Relaxed point defects in Ga3AlO6 (P-1)

Each is one defect in a periodic cell, named by the atoms that it adds and removes. Nearby atoms may have rearranged, and its site needn't be the most stable one. Unless it was free, the lattice is the bulk crystal's, which may come from another functional.

W in place of one Ga atom (Al10Ga29O60W, charge +2, atomic moments summing to 1 μB), relaxed in HSE06:
100
Lattice="4.5004 7.4543 5.6025 7.4972 -4.6652 5.5853 9.0047 -1.3901 -5.5928" pbc="T T T"
O 7.496 -1.043 -4.277
O 8.949 -2.503 -2.179
O 12.046 -2.505 -2.166
Ga 6.007 0.673 -1.665
Ga 8.979 0.702 -1.564
Ga 12.036 0.656 -1.559
O 4.486 -0.291 -1.383
O 10.496 -0.299 -1.439
O 7.504 -0.331 -1.333
O 13.534 -0.344 -1.33
Al 7.499 -2.176 -1.01
Ga 10.489 -2.194 -1.045
Al 13.494 -2.183 -1.017
Ga 11.999 3.873 -1.043
O 13.531 -4.007 -0.382
O 5.973 1.999 -0.345
O 11.971 2.012 -0.322
O 9.053 2.054 -0.33
O 14.998 -2.06 0.346
O 6.035 -1.992 0.323
O 8.966 -2.028 0.349
O 12.041 -1.998 0.326
O 13.549 4.059 0.341
O 10.476 4.022 0.363
Ga 11.978 -3.861 1.039
Al 14.914 -3.885 0.965
Al 4.578 2.17 0.982
Al 10.51 2.193 1.032
Ga 7.535 2.201 1.083
Ga 13.52 2.186 1.074
O 1.509 0.309 1.343
O 4.484 0.343 1.324
O 10.498 0.333 1.325
O 7.529 0.302 1.406
O 13.517 0.292 1.38
Ga 5.998 -0.662 1.619
Ga 11.994 -0.676 1.649
Ga 15.019 -0.709 1.649
Ga 3.07 -0.779 1.651
Ga 9.029 -0.718 1.677
Ga 13.431 5.328 1.661
Ga 10.501 5.366 1.652
O 10.422 -3.504 2.141
O 16.448 -3.58 2.159
O 7.553 -3.502 2.156
O 13.545 -3.527 2.152
O 3.057 2.459 2.186
O 5.956 2.522 2.162
O 9.08 2.533 2.19
O 11.958 2.534 2.169
O 15.067 2.54 2.174
O 11.959 -1.155 3.418
O 15.088 -1.166 3.423
O 17.948 -1.156 3.421
O 5.914 -1.147 3.392
O 4.546 4.923 3.434
O 7.433 4.943 3.414
O 10.566 4.945 3.43
O 9.062 -1.124 3.488
Ga 7.501 -4.023 3.894
Ga 10.477 -3.987 3.893
Ga 6.001 2.108 3.945
Ga 12.001 2.103 3.948
Ga 15.019 2.059 3.941
Ga 17.974 2.106 3.924
Ga 9.032 2.068 3.953
O 7.503 1.092 4.218
O 13.498 1.079 4.207
O 19.482 1.102 4.204
O 16.514 1.046 4.256
O 10.523 1.051 4.286
Ga 7.434 -0.778 4.46
Ga 13.531 -0.807 4.52
Ga 8.996 5.258 4.51
Al 10.565 -0.766 4.557
Al 16.516 -0.786 4.598
Al 6.002 5.261 4.577
O 6.033 3.441 5.234
O 8.958 3.408 5.244
O 14.958 3.401 5.245
O 12.042 3.453 5.23
O 7.461 -2.676 5.264
O 10.536 -2.641 5.256
O 15.041 -0.613 5.931
O 7.451 5.41 5.939
O 11.94 -0.671 5.962
O 9.057 -0.639 6.03
W 9.001 -2.483 6.645
Al 7.484 3.582 6.582
Ga 10.5 3.614 6.636
Al 13.482 3.587 6.581
O 7.477 1.738 6.896
O 13.481 1.749 6.915
O 10.519 1.716 6.966
O 16.498 1.709 6.97
Ga 12.018 0.696 7.238
Ga 14.975 0.733 7.227
Ga 8.986 0.826 7.298
O 8.928 3.926 7.738
O 13.498 2.458 9.884

W in place of one Ga atom (Al10Ga29O60W, charge +1, atomic moments summing to 2 μB), loosely relaxed in HSE06:
100
Lattice="4.5004 7.4543 5.6025 7.4972 -4.6652 5.5853 9.0047 -1.3901 -5.5928" pbc="T T T"
O 7.5 -1.056 -4.275
O 10.534 -1.153 -4.191
O 8.944 -2.518 -2.173
O 12.069 -2.53 -2.141
Ga 6.011 0.673 -1.654
Ga 8.984 0.699 -1.592
Ga 12.042 0.659 -1.613
O 4.485 -0.291 -1.383
O 10.5 -0.299 -1.42
O 7.507 -0.336 -1.328
O 13.536 -0.344 -1.305
Ga 10.496 -2.194 -1.053
Ga 11.996 3.863 -1.057
Al 7.504 -2.181 -1.009
Al 13.508 -2.181 -0.999
O 13.526 -4.015 -0.37
O 5.971 2 -0.339
O 11.966 2.004 -0.336
O 9.049 2.051 -0.344
O 6.04 -1.997 0.33
O 8.967 -2.036 0.35
O 12.038 -2.001 0.341
O 13.541 4.05 0.337
O 14.972 -2.051 0.361
O 10.47 4.018 0.356
Ga 11.982 -3.866 1.046
Al 14.923 -3.89 0.967
Al 4.553 2.178 1.014
Al 10.508 2.19 1.014
Ga 7.53 2.198 1.071
Ga 13.513 2.19 1.061
O 4.496 0.333 1.323
O 10.496 0.338 1.321
O 7.53 0.301 1.396
O 13.513 0.303 1.392
Ga 6.002 -0.665 1.634
Ga 11.991 -0.671 1.65
Ga 3.066 -0.769 1.674
Ga 9.03 -0.717 1.666
Ga 15.015 -0.703 1.653
Ga 13.462 5.337 1.658
Ga 10.511 5.356 1.653
O 10.424 -3.521 2.145
O 16.414 -3.572 2.156
O 13.543 -3.54 2.16
O 3.131 2.502 2.2
O 5.969 2.529 2.163
O 9.079 2.536 2.178
O 11.952 2.539 2.158
O 15.064 2.543 2.172
O 15.074 -1.152 3.429
O 5.928 -1.134 3.405
O 11.949 -1.146 3.419
O 17.939 -1.145 3.409
O 4.558 4.937 3.437
O 7.435 4.947 3.421
O 10.563 4.941 3.436
O 9.07 -1.135 3.459
Ga 7.492 -4.015 3.906
Ga 10.476 -3.974 3.908
Ga 5.996 2.105 3.943
Ga 9.028 2.072 3.943
Ga 11.998 2.109 3.938
Ga 15.016 2.064 3.938
Ga 17.975 2.106 3.928
O 7.502 1.098 4.204
O 13.495 1.088 4.203
O 19.476 1.092 4.198
O 10.522 1.061 4.269
O 16.51 1.051 4.258
Ga 7.464 -0.778 4.491
Ga 13.513 -0.802 4.53
Ga 8.995 5.263 4.525
Al 10.542 -0.761 4.568
Al 16.511 -0.784 4.59
Al 6.004 5.271 4.589
O 7.4 -2.662 5.228
O 6.036 3.441 5.234
O 8.962 3.404 5.245
O 12.04 3.448 5.231
O 14.958 3.399 5.249
O 10.542 -2.631 5.253
O 11.957 -0.656 5.947
O 15.042 -0.609 5.931
O 7.463 5.406 5.946
O 9.035 -0.581 5.951
W 8.975 -2.49 6.621
Al 7.486 3.581 6.584
Ga 10.502 3.605 6.641
Al 13.484 3.582 6.585
O 7.477 1.741 6.904
O 13.485 1.743 6.914
O 10.52 1.713 6.97
O 16.504 1.7 6.972
Ga 12.017 0.69 7.24
Ga 14.979 0.73 7.233
Ga 8.988 0.791 7.262
O 8.931 3.925 7.741
O 12.056 3.939 7.759
O 13.496 2.465 9.887

W in place of one Ga atom (Al10Ga29O60W, atomic moments summing to 2.9 μB), loosely relaxed in HSE06:
100
Lattice="4.5004 7.4543 5.6025 7.4972 -4.6652 5.5853 9.0047 -1.3901 -5.5928" pbc="T T T"
O 7.485 -1.073 -4.272
O 10.513 -1.204 -4.121
O 12.081 -2.545 -2.134
Ga 6.015 0.662 -1.652
Ga 8.971 0.693 -1.638
Ga 12.031 0.66 -1.643
O 4.492 -0.308 -1.386
O 10.493 -0.299 -1.401
O 7.499 -0.355 -1.303
O 13.527 -0.342 -1.309
Ga 10.496 -2.194 -1.066
Ga 11.999 3.865 -1.059
Al 7.498 -2.19 -0.993
Al 13.515 -2.181 -0.993
O 13.529 -4.017 -0.356
O 9.042 2.043 -0.357
O 5.983 2.001 -0.347
O 11.961 2.001 -0.347
O 6.037 -2.01 0.343
O 12.036 -2 0.342
O 13.532 4.046 0.34
O 8.966 -2.047 0.357
O 14.954 -2.038 0.356
O 10.464 4.013 0.354
Ga 11.986 -3.869 1.049
Al 14.946 -3.886 0.997
Al 4.544 2.18 0.994
Al 10.502 2.184 0.997
Ga 7.53 2.192 1.055
Ga 13.512 2.192 1.051
O 4.492 0.329 1.317
O 10.493 0.341 1.315
O 7.523 0.297 1.392
O 13.515 0.31 1.387
Ga 5.995 -0.668 1.641
Ga 11.992 -0.662 1.64
Ga 3.044 -0.76 1.674
Ga 9.026 -0.716 1.654
Ga 15.015 -0.708 1.654
Ga 10.507 5.343 1.661
Ga 13.46 5.341 1.68
O 10.428 -3.534 2.149
O 5.973 2.527 2.147
O 11.948 2.538 2.147
O 13.528 -3.541 2.167
O 16.332 -3.542 2.179
O 3.174 2.538 2.198
O 9.076 2.532 2.17
O 15.066 2.545 2.169
O 5.933 -1.129 3.41
O 9.071 -1.14 3.436
O 11.955 -1.113 3.408
O 15.065 -1.122 3.435
O 17.94 -1.13 3.408
O 4.568 4.944 3.443
O 7.434 4.936 3.424
O 10.557 4.918 3.444
O 13.424 4.902 3.452
Ga 7.503 -4.003 3.929
Ga 10.492 -3.962 3.924
Ga 5.983 2.107 3.929
Ga 9.023 2.065 3.938
Ga 11.998 2.121 3.93
Ga 15.024 2.07 3.937
Ga 17.986 2.108 3.94
O 7.49 1.103 4.187
O 10.528 1.07 4.249
O 13.498 1.107 4.201
O 19.486 1.093 4.201
O 16.515 1.058 4.266
Ga 7.483 -0.779 4.509
Ga 13.505 -0.788 4.53
Ga 8.992 5.254 4.536
Al 10.532 -0.761 4.57
Al 16.511 -0.786 4.585
Al 6.007 5.277 4.6
O 7.384 -2.651 5.223
O 10.619 -2.603 5.204
O 6.034 3.438 5.231
O 8.962 3.392 5.249
O 12.034 3.439 5.247
O 14.963 3.399 5.253
O 11.985 -0.635 5.939
O 15.046 -0.606 5.93
O 9.045 -0.513 5.883
O 7.473 5.394 5.947
W 9.007 -2.475 6.586
Al 7.488 3.574 6.587
Al 13.488 3.578 6.597
Ga 10.503 3.591 6.656
O 7.474 1.742 6.912
O 13.489 1.741 6.919
O 10.518 1.706 6.984
O 16.504 1.691 6.978
Ga 12.017 0.688 7.245
Ga 14.979 0.724 7.239
Ga 8.982 0.762 7.243
O 8.933 3.919 7.749
O 12.059 3.928 7.771
O 13.509 2.468 9.893

W in place of one Ga atom (Al10Ga29O60W, charge -1, atomic moments summing to 2.2 μB), loosely relaxed in HSE06:
100
Lattice="4.5004 7.4543 5.6025 7.4972 -4.6652 5.5853 9.0047 -1.3901 -5.5928" pbc="T T T"
O 7.48 -1.069 -4.276
O 10.513 -1.211 -4.125
O 12.081 -2.549 -2.135
Ga 6.016 0.662 -1.649
Ga 8.972 0.693 -1.638
Ga 12.03 0.659 -1.643
O 4.49 -0.309 -1.388
O 10.493 -0.303 -1.399
O 7.5 -0.358 -1.301
O 13.527 -0.345 -1.309
Ga 10.495 -2.198 -1.069
Ga 11.999 3.861 -1.062
Al 7.498 -2.193 -0.993
Al 13.512 -2.183 -0.993
O 13.53 -4.016 -0.355
O 9.046 2.043 -0.356
O 5.983 2.001 -0.345
O 11.96 1.999 -0.345
O 6.038 -2.008 0.341
O 12.036 -2 0.339
O 13.533 4.048 0.338
O 8.963 -2.047 0.355
O 14.951 -2.041 0.354
O 10.462 4.011 0.352
Al 14.942 -3.883 0.999
Al 4.55 2.183 0.997
Al 10.503 2.185 0.997
Ga 11.984 -3.865 1.052
Ga 7.532 2.195 1.058
Ga 13.512 2.196 1.054
O 4.494 0.333 1.316
O 10.493 0.344 1.313
O 7.526 0.301 1.395
O 13.518 0.312 1.389
Ga 5.996 -0.667 1.64
Ga 11.993 -0.661 1.638
Ga 3.046 -0.76 1.674
Ga 9.028 -0.718 1.657
Ga 15.017 -0.71 1.652
Ga 10.505 5.34 1.661
Ga 13.456 5.343 1.679
O 5.976 2.533 2.149
O 11.946 2.541 2.146
O 10.426 -3.528 2.15
O 13.526 -3.537 2.169
O 16.324 -3.541 2.182
O 3.182 2.541 2.2
O 9.08 2.537 2.171
O 15.068 2.546 2.169
O 5.928 -1.134 3.409
O 9.073 -1.144 3.44
O 11.955 -1.116 3.406
O 15.069 -1.127 3.434
O 17.938 -1.131 3.408
O 4.57 4.939 3.443
O 7.432 4.934 3.425
O 10.559 4.916 3.445
O 13.42 4.899 3.45
Ga 7.502 -4.004 3.931
Ga 10.489 -3.959 3.927
Ga 5.983 2.109 3.93
Ga 9.024 2.067 3.939
Ga 12.001 2.123 3.93
Ga 15.024 2.072 3.938
Ga 17.983 2.11 3.94
O 7.49 1.104 4.185
O 10.531 1.071 4.249
O 13.499 1.104 4.198
O 19.484 1.09 4.198
O 16.514 1.053 4.266
Ga 7.48 -0.779 4.505
Ga 13.508 -0.791 4.526
Ga 8.993 5.252 4.534
Al 10.535 -0.757 4.567
Al 16.512 -0.789 4.585
Al 6.006 5.275 4.601
O 7.379 -2.651 5.226
O 10.624 -2.597 5.207
O 6.036 3.44 5.233
O 12.037 3.439 5.249
O 8.96 3.391 5.253
O 14.959 3.397 5.257
O 11.983 -0.637 5.936
O 15.049 -0.605 5.927
O 9.049 -0.513 5.876
O 7.47 5.394 5.946
W 9.005 -2.478 6.603
Al 7.489 3.576 6.586
Al 13.488 3.581 6.597
Ga 10.503 3.594 6.658
O 7.476 1.745 6.911
O 13.487 1.745 6.918
O 10.519 1.708 6.984
O 16.502 1.694 6.98
Ga 12.018 0.685 7.244
Ga 14.977 0.724 7.238
Ga 8.982 0.758 7.241
O 8.93 3.921 7.747
O 12.062 3.932 7.771
O 13.509 2.462 9.888
